Relaxed structures from a DFT study of interstitial C in Ga2O3 (C2/m)

They can include metastable forms and reference structures, such as a clean host or a free molecule. Learned potentials proposed many of the starting structures, and made any amorphous part.

A periodic cell (CGa68O102, charge -1, net moment 1 μB), relaxed in HSE06:
171
Lattice="-3.3507 -4.5598 -11.2842 -1.3888 -12.1593 5.641 -10.8679 6.0797 -5.6454" pbc="T T T"
Ga -13.534 -1.511 -15.249
Ga -13.508 1.546 -15.227
O -13.063 -4.565 -13.505
O -13.071 -1.561 -13.479
O -13.072 1.441 -13.443
Ga -10.177 -3.041 -12.944
Ga -10.185 0.006 -12.932
O -9.181 -4.557 -12.664
O -9.191 -1.522 -12.657
Ga -13.396 -6.098 -12.384
Ga -13.421 -3.071 -12.324
Ga -13.403 -0.062 -12.305
O -11.514 -6.073 -11.676
O -11.518 -3.058 -11.651
O -5.396 -4.568 -11.648
O -11.514 -0.066 -11.621
O -13.566 -7.603 -11.052
O -7.435 -6.074 -10.912
O -13.578 -4.566 -10.936
O -7.432 -3.041 -10.928
O -13.582 -1.549 -10.912
Ga -11.665 -10.667 -10.266
Ga -11.682 -7.612 -10.273
Ga -11.682 -4.571 -10.252
Ga -5.549 -6.072 -10.217
Ga -5.549 -3.035 -10.249
Ga -11.667 -1.54 -10.244
Ga -11.634 1.477 -10.122
O -9.76 -7.593 -9.975
O -3.641 -6.063 -9.881
O -9.762 -4.561 -9.937
O -9.753 -1.535 -9.903
O -9.725 1.472 -9.805
Ga -8.829 -9.129 -9.637
Ga -8.793 -6.085 -9.633
Ga -8.773 -3.056 -9.632
Ga -8.744 -0.037 -9.591
O -11.858 -9.159 -9.164
O -12.013 -12.177 -9.076
O -5.902 -7.595 -9.062
O -11.965 -6.087 -9.105
O -5.882 -4.546 -9.068
O -12.006 -3.048 -9.092
O -5.866 -1.505 -9.092
O -12.01 -0.043 -9.043
O -12.039 3.01 -8.976
O -8.354 -12.155 -7.856
O -8.364 -9.108 -7.87
O -8.354 -6.091 -7.857
O -8.312 -3.052 -7.862
O -8.285 -0.017 -7.821
O -13.609 -8.206 -7.595
Ga -5.467 -10.653 -7.301
Ga -11.731 -9.086 -7.313
Ga -5.456 -7.606 -7.288
Ga -11.597 -6.083 -7.301
Ga -5.399 -4.546 -7.299
Ga -11.569 -3.044 -7.315
Ga -5.374 -1.494 -7.317
Ga -11.556 -0.019 -7.27
Ga -11.555 3.032 -7.235
O -4.452 -12.17 -7.085
O -10.634 -10.609 -7.025
O -4.47 -9.135 -7.016
O -10.635 -7.614 -7.01
O -4.457 -6.095 -6.993
O -10.583 -4.562 -7.031
O -4.378 -3.027 -7.031
O -10.559 -1.535 -7.014
O -10.571 1.5 -6.97
O -10.58 4.563 -6.974
Ga -8.67 -13.682 -6.707
Ga -8.731 -10.617 -6.72
Ga -8.731 -7.605 -6.704
Ga -8.672 -4.566 -6.711
Ga -8.641 -1.536 -6.694
Ga -8.668 1.516 -6.676
Ga -2.499 -3.172 -6.495
O -6.79 -13.684 -6.041
O -6.844 -10.604 -6.048
O -6.817 -7.591 -6.017
O -6.77 -4.559 -6.029
O -6.744 -1.535 -6.02
O -6.799 1.54 -5.988
O -12.871 -6.036 -5.947
O -12.782 -9.297 -5.749
O -8.844 -12.17 -5.293
O -8.871 -9.103 -5.294
O -8.852 -6.067 -5.297
O -8.819 -3.037 -5.311
O -8.818 -0.011 -5.275
O -8.841 3.041 -5.258
O -2.708 -4.639 -5.212
O -2.668 -1.629 -5.23
Ga -6.995 -12.122 -4.623
Ga -6.981 -9.095 -4.627
Ga -13.075 -7.646 -4.558
Ga -6.965 -6.074 -4.623
Ga -6.931 -3.037 -4.623
Ga -6.925 -0.011 -4.606
Ga -6.952 3.029 -4.581
O -5.12 -12.046 -4.457
O -5.035 -15.208 -4.353
O -5.074 -9.086 -4.3
O -5.06 -6.079 -4.27
O -11.154 -4.549 -4.273
O -5.028 -3.053 -4.279
O -11.157 -1.51 -4.295
O -5.013 -0.03 -4.271
O -11.168 1.524 -4.259
Ga -4.129 -13.594 -4.184
O -11.165 -7.602 -4.221
Ga -4.074 -10.608 -4.009
Ga -10.181 -9.129 -3.965
Ga -4.066 -7.592 -3.982
Ga -10.182 -6.078 -3.985
Ga -10.165 -3.031 -4.024
Ga -4.018 -1.548 -3.969
Ga -10.17 0.007 -3.992
Ga -4.068 -4.575 -3.946
O -7.351 -10.598 -3.46
O -7.328 -7.577 -3.454
O -7.29 -4.55 -3.471
O -7.273 -1.523 -3.454
O -7.271 1.501 -3.435
C -3.52 -13.298 -2.429
O -3.605 -10.443 -2.255
O -9.681 -3.037 -2.271
O -9.719 -9.117 -2.183
O -3.593 -7.528 -2.216
O -9.719 -6.085 -2.21
O -3.588 -4.541 -2.186
O -3.587 -1.523 -2.19
O -3.589 1.516 -2.219
Ga -6.891 -10.575 -1.688
Ga -6.857 -7.559 -1.684
Ga -6.831 -4.537 -1.699
Ga -6.82 -1.513 -1.679
O -5.913 -12.07 -1.363
O -5.875 -9.072 -1.385
O -5.846 -6.055 -1.403
O -11.965 -4.556 -1.42
O -5.829 -3.03 -1.402
Ga -3.957 -11.986 -1.103
Ga -3.946 -9.028 -1.061
Ga -10.044 -4.551 -1.089
Ga -10.066 -7.592 -1.029
Ga -3.94 -6.044 -1.035
Ga -3.927 -3.027 -1.025
Ga -3.92 0.001 -1.049
O -2.04 -9.089 -0.374
O -8.178 -7.594 -0.366
O -2.043 -6.071 -0.35
O -8.166 -4.559 -0.422
O -2.042 -3.04 -0.318
O -4.101 -10.628 0.337
O -4.096 -7.592 0.349
O -10.219 -6.075 0.374
O -4.101 -4.556 0.37
Ga -2.194 -10.661 1.032
Ga -2.198 -7.601 1.033
Ga -2.217 -4.558 1.071
O -6.396 -6.116 1.315
O -6.419 -9.141 1.362
Ga -5.433 -10.66 1.647
Ga -5.432 -7.623 1.652
O -2.562 -12.171 2.219
O -2.567 -9.129 2.172
O -2.56 -6.089 2.201
Ga -2.103 -9.128 3.941
Ga -2.088 -12.162 3.986

A periodic cell (CGa68O102), relaxed in HSE06:
171
Lattice="-3.3507 -4.5598 -11.2842 -1.3888 -12.1593 5.641 -10.8679 6.0797 -5.6454" pbc="T T T"
Ga -13.524 -1.519 -15.262
Ga -13.523 1.53 -15.255
O -13.07 -4.557 -13.483
O -13.069 -1.521 -13.486
O -13.038 1.529 -13.493
Ga -10.182 -3.066 -12.953
Ga -10.194 -0.037 -12.96
O -9.182 -4.575 -12.652
O -9.196 -1.551 -12.656
Ga -13.393 -6.079 -12.327
Ga -13.398 -3.038 -12.322
Ga -13.389 0.007 -12.337
O -11.511 -6.086 -11.652
O -5.382 -4.567 -11.631
O -11.511 -3.055 -11.645
O -11.514 -0.014 -11.646
O -13.559 -7.605 -10.917
O -7.429 -6.103 -10.889
O -13.556 -4.568 -10.913
O -7.439 -3.054 -10.913
O -13.556 -1.522 -10.92
Ga -11.759 -10.692 -10.236
Ga -11.671 -7.615 -10.244
Ga -5.529 -6.068 -10.233
Ga -11.657 -4.576 -10.236
Ga -5.544 -3.031 -10.223
Ga -11.671 -1.527 -10.24
Ga -11.656 1.522 -10.248
Ga -8.892 -9.29 -9.988
O -9.761 -7.656 -9.963
O -3.617 -6.067 -9.921
O -9.748 -4.607 -9.902
O -9.76 -1.533 -9.921
O -9.742 1.525 -9.943
Ga -8.761 -6.151 -9.56
Ga -8.791 -3.068 -9.621
Ga -8.785 -0.008 -9.625
O -12.077 -12.213 -9.081
O -11.997 -9.142 -9.085
O -5.763 -7.581 -9.079
O -11.993 -6.099 -9.075
O -5.877 -4.548 -9.067
O -12.005 -3.05 -9.083
O -5.885 -1.505 -9.071
O -11.997 0.001 -9.088
O -11.995 3.044 -9.095
C -8.301 -9.523 -8.154
O -8.329 -12.311 -7.871
O -7.898 -8.368 -7.921
O -8.319 -2.994 -7.853
O -8.327 0.01 -7.855
O -8.365 -5.967 -7.775
Ga -5.441 -13.68 -7.294
Ga -5.402 -10.638 -7.276
Ga -11.542 -9.131 -7.309
Ga -5.421 -7.568 -7.271
Ga -11.539 -6.083 -7.3
Ga -5.43 -4.535 -7.29
Ga -11.581 -3.035 -7.3
Ga -5.421 -1.503 -7.297
Ga -11.558 -0.001 -7.308
Ga -11.554 3.039 -7.317
O -4.437 -12.168 -7.005
O -10.597 -10.679 -7.041
O -4.446 -9.103 -6.984
O -10.528 -7.609 -7.027
O -4.429 -6.047 -6.997
O -10.591 -4.542 -6.986
O -4.428 -3.02 -7.013
O -10.58 -1.521 -7.015
O -10.573 1.517 -7.029
O -10.574 4.563 -7.028
Ga -8.667 -13.762 -6.692
Ga -8.66 -10.79 -6.677
Ga -8.67 -4.467 -6.672
Ga -2.514 -3.032 -6.691
Ga -8.668 -1.492 -6.692
Ga -8.668 1.522 -6.696
Ga -8.677 -7.413 -6.458
O -6.774 -13.693 -5.99
O -6.731 -10.652 -5.963
O -12.88 -9.108 -6.013
O -12.886 -6.08 -6.006
O -6.763 -4.517 -5.987
O -6.769 -1.51 -6.006
O -6.781 1.507 -6.011
O -6.694 -7.502 -5.89
O -8.82 -12.165 -5.278
O -8.793 -9.042 -5.284
O -2.667 -4.545 -5.297
O -8.833 -3.011 -5.277
O -2.683 -1.514 -5.276
O -8.828 -0.009 -5.286
O -8.846 3.018 -5.291
O -8.825 -5.999 -5.189
Ga -6.915 -12.149 -4.581
Ga -6.92 -9.095 -4.567
Ga -13.052 -7.592 -4.605
Ga -6.921 -3.023 -4.605
Ga -6.938 -0.012 -4.6
Ga -6.958 3.007 -4.608
Ga -6.881 -6.051 -4.538
O -5.023 -15.188 -4.259
O -5.01 -12.156 -4.25
O -11.138 -7.587 -4.287
O -11.167 -4.538 -4.253
O -5.009 -3.035 -4.272
O -11.167 -1.507 -4.259
O -5.028 -0.022 -4.271
O -11.14 1.511 -4.279
O -5.012 -9.117 -4.238
O -4.982 -6.058 -4.237
Ga -4.027 -13.676 -3.971
Ga -4.022 -10.636 -3.965
Ga -10.149 -9.111 -3.999
Ga -4.023 -7.597 -3.977
Ga -3.997 -4.539 -4.002
Ga -10.174 -3.022 -3.977
Ga -4.021 -1.522 -3.978
Ga -10.157 -0.001 -3.979
Ga -10.2 -6.054 -3.933
O -7.281 -10.625 -3.425
O -7.266 -7.578 -3.394
O -7.277 -4.532 -3.441
O -7.279 -1.525 -3.434
O -7.301 1.492 -3.439
O -3.5 -4.549 -2.251
O -3.563 -13.671 -2.2
O -3.566 -10.632 -2.19
O -9.726 -9.128 -2.223
O -3.548 -7.606 -2.205
O -9.717 -6.073 -2.182
O -9.711 -3.036 -2.205
O -3.563 -1.526 -2.201
O -3.572 1.456 -2.199
Ga -6.815 -10.623 -1.652
Ga -6.833 -4.548 -1.68
Ga -6.814 -1.534 -1.659
Ga -6.818 -7.58 -1.619
O -5.822 -12.143 -1.369
O -5.825 -9.104 -1.352
O -5.807 -6.052 -1.407
O -11.968 -4.559 -1.367
O -5.813 -3.048 -1.389
Ga -10.063 -7.618 -1.063
Ga -3.875 -6.069 -1.107
Ga -3.888 -3.048 -1.076
Ga -3.908 -12.154 -1.041
Ga -3.919 -9.113 -1.03
Ga -10.056 -4.55 -1.041
Ga -3.927 -0.036 -1.016
O -8.213 -7.649 -0.389
O -2.019 -6.086 -0.352
O -8.165 -4.557 -0.378
O -2.013 -3.035 -0.366
O -2.042 -9.113 -0.348
O -4.049 -4.561 0.233
O -4.081 -10.645 0.375
O -4.088 -7.594 0.371
O -10.231 -6.075 0.362
Ga -2.176 -4.547 1.043
Ga -2.202 -10.629 1.055
Ga -2.215 -7.586 1.064
O -6.536 -6.261 1.162
O -6.441 -9.181 1.365
Ga -5.426 -10.672 1.671
Ga -5.45 -7.665 1.652
O -2.525 -12.157 2.207
O -2.541 -9.111 2.216
O -2.553 -6.048 2.233
Ga -2.09 -12.157 3.987

A periodic cell (CGa68O102, charge -1, net moment 1 μB), relaxed in HSE06:
171
Lattice="-3.3507 -4.5598 -11.2842 -1.3888 -12.1593 5.641 -10.8679 6.0797 -5.6454" pbc="T T T"
Ga -13.522 -1.513 -15.26
Ga -13.507 1.529 -15.252
O -13.065 -4.55 -13.494
O -13.069 -1.525 -13.486
O -13.065 1.524 -13.469
Ga -10.165 -3.036 -12.95
Ga -10.172 0.016 -12.947
O -9.18 -4.56 -12.679
O -9.185 -1.514 -12.658
Ga -13.384 -6.081 -12.334
Ga -13.412 -3.045 -12.326
Ga -13.402 -0.008 -12.326
O -11.506 -6.066 -11.691
O -11.509 -3.031 -11.658
O -5.398 -4.571 -11.634
O -11.516 -0.019 -11.644
O -13.543 -7.603 -10.954
O -7.439 -6.082 -10.908
O -13.565 -4.553 -10.929
O -7.428 -3.027 -10.928
O -13.572 -1.524 -10.923
Ga -11.635 -10.688 -10.289
Ga -11.635 -4.522 -10.278
Ga -11.671 -7.602 -10.221
Ga -5.556 -6.078 -10.222
Ga -5.56 -3.045 -10.244
Ga -11.669 -1.506 -10.241
Ga -11.659 1.527 -10.21
O -9.742 -7.606 -9.956
O -9.716 -4.525 -9.963
O -3.642 -6.072 -9.887
O -9.752 -1.508 -9.911
O -9.749 1.512 -9.876
Ga -8.8 -9.138 -9.626
Ga -8.8 -6.073 -9.62
Ga -8.756 -3.02 -9.619
Ga -8.758 0.003 -9.613
O -11.839 -9.22 -9.173
O -11.836 -5.995 -9.156
O -12.008 -12.184 -9.086
O -5.893 -7.601 -9.071
O -5.907 -4.556 -9.071
O -11.996 -3.018 -9.093
O -5.896 -1.518 -9.089
O -12.014 0.004 -9.076
O -12.014 3.031 -9.03
O -8.313 -9.131 -7.861
O -8.315 -6.078 -7.854
O -8.33 -12.161 -7.848
O -12.95 -7.59 -7.792
O -8.326 -3.043 -7.842
O -8.31 -0.006 -7.836
Ga -5.439 -10.644 -7.305
Ga -11.635 -9.076 -7.332
Ga -5.44 -7.597 -7.299
Ga -11.637 -6.142 -7.3
Ga -5.442 -4.554 -7.302
Ga -11.562 -3.067 -7.312
Ga -5.453 -1.506 -7.311
Ga -11.56 -0.011 -7.302
Ga -11.557 3.033 -7.27
O -4.436 -12.157 -7.031
O -10.601 -10.615 -7.01
O -4.456 -9.119 -7.015
O -10.539 -7.613 -6.991
O -4.453 -6.075 -7.01
O -10.601 -4.594 -7.012
O -4.454 -3.024 -7.021
O -10.577 -1.533 -7.019
O -10.572 1.507 -6.994
O -10.575 4.556 -6.979
Ga -8.661 -13.678 -6.696
Ga -8.694 -10.63 -6.698
Ga -8.675 -7.606 -6.705
Ga -8.696 -4.575 -6.697
Ga -8.672 -1.527 -6.686
Ga -8.666 1.52 -6.684
Ga -2.567 -3.074 -6.567
O -6.776 -13.677 -6.022
O -6.788 -10.635 -6.019
O -6.786 -7.6 -6.011
O -6.785 -4.561 -6.013
O -6.784 -1.525 -6.008
O -6.784 1.526 -5.998
O -12.9 -9.209 -5.908
O -12.873 -5.995 -5.863
O -8.826 -12.158 -5.286
O -8.826 -9.126 -5.277
O -8.83 -6.074 -5.279
O -2.726 -4.588 -5.255
O -8.833 -3.04 -5.292
O -8.83 -0.002 -5.278
O -8.83 3.036 -5.272
O -2.702 -1.571 -5.17
Ga -6.944 -12.152 -4.614
Ga -6.946 -9.123 -4.608
Ga -6.954 -6.084 -4.608
Ga -6.949 -3.05 -4.613
Ga -6.944 -0.01 -4.6
Ga -6.941 3.024 -4.588
Ga -13.082 -7.588 -4.544
O -5.059 -15.234 -4.34
O -5.049 -12.154 -4.321
O -5.036 -9.128 -4.277
O -5.043 -6.094 -4.272
O -5.045 -3.058 -4.268
O -11.15 -1.511 -4.278
O -5.036 -0.021 -4.261
O -11.159 1.526 -4.266
O -11.163 -7.6 -4.24
O -11.144 -4.542 -4.234
Ga -4.07 -13.709 -4.029
Ga -4.039 -10.653 -3.981
Ga -10.167 -9.115 -3.981
Ga -4.048 -7.61 -3.984
Ga -10.175 -6.075 -3.986
Ga -4.063 -4.576 -3.959
Ga -10.158 -3.028 -3.983
Ga -10.17 0.009 -3.979
Ga -4.064 -1.544 -3.93
O -7.288 -4.564 -3.455
O -7.283 -1.53 -3.453
O -7.297 -10.635 -3.445
O -7.29 -7.603 -3.446
O -7.282 1.506 -3.437
C -3.392 -13.572 -2.21
O -3.573 -10.579 -2.212
O -9.714 -9.12 -2.199
O -3.582 -7.579 -2.214
O -9.714 -6.088 -2.21
O -3.582 -4.556 -2.196
O -9.694 -3.029 -2.22
O -3.593 -1.53 -2.17
O -3.591 1.513 -2.201
Ga -6.845 -10.618 -1.671
Ga -6.82 -7.591 -1.678
Ga -6.819 -4.554 -1.686
Ga -6.82 -1.523 -1.68
O -5.882 -12.139 -1.365
O -5.84 -9.109 -1.379
O -5.828 -6.075 -1.402
O -11.947 -4.551 -1.377
O -5.826 -3.04 -1.399
Ga -3.916 -9.095 -1.054
Ga -10.027 -4.554 -1.059
Ga -3.96 -12.101 -0.993
Ga -10.057 -7.596 -1.044
Ga -3.923 -6.072 -1.043
Ga -3.928 -3.044 -1.018
Ga -3.927 -0.005 -1.033
O -2.031 -9.1 -0.362
O -8.159 -7.611 -0.376
O -2.033 -6.077 -0.362
O -8.156 -4.573 -0.415
O -2.035 -3.044 -0.338
O -4.112 -10.635 0.365
O -4.076 -7.609 0.351
O -10.213 -6.091 0.362
O -4.087 -4.566 0.365
Ga -2.187 -7.604 1.032
Ga -2.187 -10.645 1.076
Ga -2.204 -4.561 1.056
O -6.365 -6.126 1.315
O -6.415 -9.138 1.372
Ga -5.44 -10.661 1.669
Ga -5.404 -7.632 1.658
O -2.547 -9.115 2.203
O -2.537 -6.088 2.2
O -2.561 -12.15 2.269
Ga -2.072 -12.154 4.022
Ga -2.074 -9.118 3.976
